Relaxed structures: CaCdPCl

The amount of S in CaCdPCl was varied, by putting it in place of one Cl atom in cells of 32 and 16 atoms. In each cell the atoms and the lattice relaxed.

CaCdPCl (Pmm2), relaxed in PBE (GPAW):
{"group": "Pmm2", "cell": {"a": 4.402, "b": 5.158, "c": 4.276}, "sites": [["Ca", "1d", 0.5, 0.5, 0.1167], ["Cd", "1a", 0, 0, 0.4963], ["Cl", "1c", 0.5, 0, 0.0099], ["P", "1b", 0, 0.5, 0.6133]]}

S substituting for Cl in CaCdPCl (Pmm2), 12.5% S, relaxed in PBE (GPAW):
{"group": "Fmm2", "cell": {"a": 10.446, "b": 17.475, "c": 16.907}, "sites": [["Ca", "8b", 0.25, 0.25, 0.0995], ["Ca", "8b", 0.25, 0.25, 0.3487], ["Ca", "8d", 0.2484, 0, 0.8506], ["Ca", "8d", 0.2492, 0, 0.1], ["Cd", "8c", 0, 0.1117, 0.2579], ["Cd", "8c", 0, 0.1151, 0.4855], ["Cd", "8c", 0, 0.123, 0.746], ["Cd", "8c", 0, 0.1276, 0.998], ["Cl", "4a", 0, 0, 0.1216], ["Cl", "4a", 0, 0, 0.613], ["Cl", "4a", 0, 0, 0.872], ["Cl", "8c", 0, 0.2444, 0.368], ["Cl", "8c", 0, 0.2489, 0.1212], ["P", "16e", 0.246, 0.1257, 0.9754], ["P", "16e", 0.248, 0.1257, 0.7245], ["S", "4a", 0, 0, 0.3709]]}

S substituting for Cl in CaCdPCl (Pmm2), 25% S, spin-polarized, relaxed in PBE (GPAW) (doubtful):
16
Lattice="-5.3355 -4.3148 -4.1798 5.3355 4.3146 -4.1796 5.3355 -4.3148 -4.1798" pbc="T T T"
Cd 5.324 -4.092 -10.506
Ca 2.656 -6.47 -8.606
Ca 2.627 -2.146 -8.605
S 5.324 -1.879 -8.604
Cd 5.324 -0.121 -6.652
Cd 5.324 -4.146 -6.629
P 2.804 -4.317 -6.512
P 2.531 -0.002 -6.521
P 8.116 -0.002 -6.521
Cd -0.012 -4.445 -6.348
Cl -0.012 -2.355 -4.447
Ca 2.656 -2.155 -4.426
Cl 5.324 -1.879 -4.399
Ca 2.685 2.169 -4.425
Cl 5.324 1.693 -4.34
P 2.508 -0.003 -2.332
